Relaxed structures from a DFT study of Br2 adsorbed on bare Ge(100), with buckled dimers (p(2×2))

They can include metastable forms and reference structures, such as a clean host or a free molecule. Learned potentials proposed many of the starting structures, and made any amorphous part.

A slab (Br2Ge56H16), relaxed in r2SCAN+rVV10 with the first 32 atoms held:
74
Lattice="11.3135 0 0 0 11.3135 0 0 0 27" pbc="T T F"
H 3.683 0.842 5.007
H 9.322 0.855 5
H 4.815 1.974 5.007
H 10.459 1.992 5
H 0.855 3.665 5
H 6.498 3.683 5.007
H 1.992 4.802 5
H 7.63 4.815 5.007
H 3.665 6.511 5
H 9.34 6.498 5.007
H 4.802 7.649 5
H 10.472 7.63 5.007
H 0.842 9.34 5.007
H 6.511 9.322 5
H 1.974 10.472 5.007
H 7.649 10.459 5
Ge 2.828 0 5.938
Ge 8.485 0 5.938
Ge 0 2.828 5.938
Ge 5.657 2.828 5.938
Ge 2.828 5.657 5.938
Ge 8.485 5.657 5.938
Ge 0 8.485 5.938
Ge 5.657 8.485 5.938
Ge 1.414 1.414 7.353
Ge 7.071 1.414 7.353
Ge 4.243 4.243 7.353
Ge 9.899 4.243 7.353
Ge 1.414 7.071 7.353
Ge 7.071 7.071 7.353
Ge 4.243 9.899 7.353
Ge 9.899 9.899 7.353
Ge 11.309 0.004 8.767
Ge 8.521 2.792 8.759
Ge 2.79 2.868 8.757
Ge 0.011 5.648 8.756
Ge 5.64 5.674 8.76
Ge 2.872 8.441 8.765
Ge 8.445 8.524 8.758
Ge 5.665 11.302 8.756
Ge 4.226 1.431 10.079
Ge 7.083 4.231 10.078
Ge 9.883 7.088 10.079
Ge 1.441 9.873 10.1
Ge 9.914 1.399 10.254
Ge 1.403 4.269 10.251
Ge 4.259 7.054 10.276
Ge 7.044 9.91 10.251
Ge 5.623 2.857 11.448
Ge 8.458 5.69 11.449
Ge 2.83 0.011 11.484
Ge 11.303 8.484 11.485
Ge 0.02 2.819 11.697
Ge 2.824 5.648 11.732
Ge 5.666 8.489 11.732
Ge 8.495 11.293 11.697
Ge 7.005 1.474 12.986
Ge 4.22 4.081 13.048
Ge 9.84 4.307 12.988
Ge 7.233 7.093 13.048
Ge 1.563 1.453 13.078
Ge 1.456 7.229 13.076
Ge 9.859 9.75 13.078
Ge 4.083 9.856 13.076
Ge 4.872 0.701 13.879
Ge 10.613 6.439 13.883
Ge 0.688 10.624 13.852
Ge 7.893 3.42 14.201
Ge 6.105 5.208 14.16
Ge 3.236 2.443 14.702
Ge 8.87 8.076 14.703
Ge 2.382 8.93 14.69
Br 8.511 2.801 16.365
Br 5.585 5.73 16.377

A slab (Br2Ge56H16), relaxed in r2SCAN+rVV10 with the first 32 atoms held:
74
Lattice="11.3135 0 0 0 11.3135 0 0 0 27" pbc="T T F"
H 3.683 0.842 5.007
H 9.322 0.855 5
H 4.815 1.974 5.007
H 10.459 1.992 5
H 0.855 3.665 5
H 6.498 3.683 5.007
H 1.992 4.802 5
H 7.63 4.815 5.007
H 3.665 6.511 5
H 9.34 6.498 5.007
H 4.802 7.649 5
H 10.472 7.63 5.007
H 0.842 9.34 5.007
H 6.511 9.322 5
H 1.974 10.472 5.007
H 7.649 10.459 5
Ge 2.828 0 5.938
Ge 8.485 0 5.938
Ge 0 2.828 5.938
Ge 5.657 2.828 5.938
Ge 2.828 5.657 5.938
Ge 8.485 5.657 5.938
Ge 0 8.485 5.938
Ge 5.657 8.485 5.938
Ge 1.414 1.414 7.353
Ge 7.071 1.414 7.353
Ge 4.243 4.243 7.353
Ge 9.899 4.243 7.353
Ge 1.414 7.071 7.353
Ge 7.071 7.071 7.353
Ge 4.243 9.899 7.353
Ge 9.899 9.899 7.353
Ge 5.666 -0.001 8.762
Ge 11.303 0.002 8.764
Ge 8.53 2.786 8.754
Ge 2.79 2.87 8.766
Ge 0.016 5.639 8.758
Ge 5.649 5.67 8.759
Ge 2.858 8.446 8.755
Ge 8.444 8.527 8.761
Ge 4.227 1.436 10.096
Ge 7.092 4.218 10.077
Ge 9.9 7.097 10.072
Ge 1.445 9.884 10.099
Ge 4.249 7.053 10.241
Ge 9.917 1.397 10.252
Ge 1.391 4.255 10.27
Ge 7.049 9.921 10.257
Ge 8.502 5.664 11.444
Ge 2.82 0.026 11.479
Ge 5.667 2.841 11.489
Ge 11.287 8.499 11.479
Ge 8.461 0.026 11.71
Ge 0.015 2.794 11.723
Ge 2.828 5.666 11.713
Ge 5.596 8.527 11.691
Ge 9.725 4.157 13.028
Ge 7.065 7.011 12.965
Ge 9.98 9.904 13.015
Ge 1.548 1.384 13.052
Ge 7.082 1.56 13.086
Ge 4.159 4.074 13.073
Ge 1.493 7.273 13.052
Ge 4.048 9.877 13.084
Ge 4.924 0.705 13.843
Ge 10.771 6.2 13.797
Ge 6.306 4.878 13.873
Ge 9.003 7.95 14.133
Ge 0.614 10.757 14.251
Ge 3.213 2.372 14.666
Ge 8.064 3.243 14.705
Ge 2.385 8.93 14.751
Br 11.129 0.282 16.303
Br 8.617 8.175 16.424

A slab (Br2Ge56H16), relaxed in r2SCAN+rVV10 with the first 32 atoms held:
74
Lattice="11.3135 0 0 0 11.3135 0 0 0 27" pbc="T T F"
H 3.683 0.842 5.007
H 9.322 0.855 5
H 4.815 1.974 5.007
H 10.459 1.992 5
H 0.855 3.665 5
H 6.498 3.683 5.007
H 1.992 4.802 5
H 7.63 4.815 5.007
H 3.665 6.511 5
H 9.34 6.498 5.007
H 4.802 7.649 5
H 10.472 7.63 5.007
H 0.842 9.34 5.007
H 6.511 9.322 5
H 1.974 10.472 5.007
H 7.649 10.459 5
Ge 2.828 0 5.938
Ge 8.485 0 5.938
Ge 0 2.828 5.938
Ge 5.657 2.828 5.938
Ge 2.828 5.657 5.938
Ge 8.485 5.657 5.938
Ge 0 8.485 5.938
Ge 5.657 8.485 5.938
Ge 1.414 1.414 7.353
Ge 7.071 1.414 7.353
Ge 4.243 4.243 7.353
Ge 9.899 4.243 7.353
Ge 1.414 7.071 7.353
Ge 7.071 7.071 7.353
Ge 4.243 9.899 7.353
Ge 9.899 9.899 7.353
Ge 5.666 -0.001 8.762
Ge 11.303 0.003 8.764
Ge 8.53 2.787 8.754
Ge 2.789 2.87 8.766
Ge 0.016 5.64 8.758
Ge 5.649 5.67 8.759
Ge 2.858 8.446 8.756
Ge 8.443 8.527 8.76
Ge 4.226 1.436 10.095
Ge 7.092 4.219 10.077
Ge 9.899 7.097 10.071
Ge 1.443 9.884 10.099
Ge 4.249 7.054 10.242
Ge 9.917 1.398 10.252
Ge 1.391 4.256 10.269
Ge 7.049 9.922 10.257
Ge 8.501 5.665 11.444
Ge 2.819 0.027 11.479
Ge 5.667 2.842 11.488
Ge 11.285 8.498 11.48
Ge 8.461 0.027 11.71
Ge 0.014 2.796 11.722
Ge 2.827 5.667 11.713
Ge 5.596 8.528 11.691
Ge 9.726 4.161 13.028
Ge 7.065 7.013 12.966
Ge 9.98 9.906 13.017
Ge 1.547 1.385 13.052
Ge 7.083 1.562 13.085
Ge 4.159 4.076 13.072
Ge 1.496 7.276 13.053
Ge 4.048 9.878 13.084
Ge 4.925 0.706 13.841
Ge 10.773 6.204 13.8
Ge 6.306 4.881 13.874
Ge 9.004 7.951 14.134
Ge 0.613 10.76 14.252
Ge 3.213 2.373 14.664
Ge 8.064 3.245 14.704
Ge 2.384 8.935 14.752
Br 11.127 0.289 16.303
Br 8.613 8.177 16.424

A slab (Br2Ge56H16), relaxed in r2SCAN+rVV10 with the first 32 atoms held:
74
Lattice="11.3135 0 0 0 11.3135 0 0 0 27" pbc="T T F"
H 3.683 0.842 5.007
H 9.322 0.855 5
H 4.815 1.974 5.007
H 10.459 1.992 5
H 0.855 3.665 5
H 6.498 3.683 5.007
H 1.992 4.802 5
H 7.63 4.815 5.007
H 3.665 6.511 5
H 9.34 6.498 5.007
H 4.802 7.649 5
H 10.472 7.63 5.007
H 0.842 9.34 5.007
H 6.511 9.322 5
H 1.974 10.472 5.007
H 7.649 10.459 5
Ge 2.828 0 5.938
Ge 8.485 0 5.938
Ge 0 2.828 5.938
Ge 5.657 2.828 5.938
Ge 2.828 5.657 5.938
Ge 8.485 5.657 5.938
Ge 0 8.485 5.938
Ge 5.657 8.485 5.938
Ge 1.414 1.414 7.353
Ge 7.071 1.414 7.353
Ge 4.243 4.243 7.353
Ge 9.899 4.243 7.353
Ge 1.414 7.071 7.353
Ge 7.071 7.071 7.353
Ge 4.243 9.899 7.353
Ge 9.899 9.899 7.353
Ge 11.307 0.004 8.759
Ge 8.53 2.785 8.754
Ge 2.784 2.873 8.762
Ge 0.009 5.647 8.764
Ge 5.653 5.664 8.759
Ge 2.872 8.44 8.754
Ge 8.442 8.528 8.761
Ge 5.662 11.308 8.764
Ge 4.218 1.441 10.091
Ge 7.097 4.217 10.081
Ge 9.879 7.093 10.086
Ge 1.443 9.876 10.08
Ge 9.922 1.395 10.249
Ge 4.261 7.047 10.249
Ge 1.393 4.262 10.267
Ge 7.049 9.92 10.26
Ge 5.663 2.832 11.478
Ge 8.494 5.652 11.474
Ge 0.008 8.48 11.47
Ge 2.828 11.31 11.479
Ge 8.471 0.024 11.704
Ge 0.002 2.812 11.717
Ge 2.843 5.653 11.717
Ge 5.631 8.498 11.704
Ge 7.138 7.052 13.022
Ge 9.916 9.829 13.019
Ge 1.571 1.449 13.068
Ge 7.098 1.567 13.073
Ge 4.204 4.083 13.068
Ge 9.731 4.163 13.056
Ge 1.487 7.235 13.054
Ge 4.085 9.866 13.075
Ge 4.958 0.693 13.849
Ge 10.704 6.26 13.783
Ge 6.336 4.927 13.884
Ge 0.727 10.63 13.884
Ge 8.996 7.973 14.378
Ge 3.266 2.388 14.69
Ge 8.055 3.244 14.718
Ge 2.407 8.909 14.718
Br 8.825 8.183 16.793
Br 8.706 8.365 19.423
